Relaxed crystal structures

Na2ZrTe3 (C2/m), relaxed in PBE:
{"group": "C2/m", "cell": {"a": 7.515, "b": 13.063, "c": 7.892, "beta": 108.79}, "sites": [["Zr", "4g", 0, 0.1702, 0], ["Na", "2b", 0, 0.5, 0], ["Na", "2c", 0, 0, 0.5], ["Na", "4h", 0, 0.3451, 0.5], ["Te", "4i", 0.2135, 0, 0.2214], ["Te", "8j", 0.2576, 0.3192, 0.2269]]}

Cs2NbTe3 (C2/m), relaxed in PBE:
{"group": "C2/m", "cell": {"a": 10.237, "b": 14.381, "c": 7.198, "beta": 92.13}, "sites": [["Cs", "8j", 0.1651, 0.1504, 0.2671], ["Nb", "4i", 0.5725, 0, 0.2037], ["Te", "4i", 0.8323, 0, 0.2154], ["Te", "4g", 0, 0.3474, 0], ["Te", "4h", 0, 0.3807, 0.5]]}
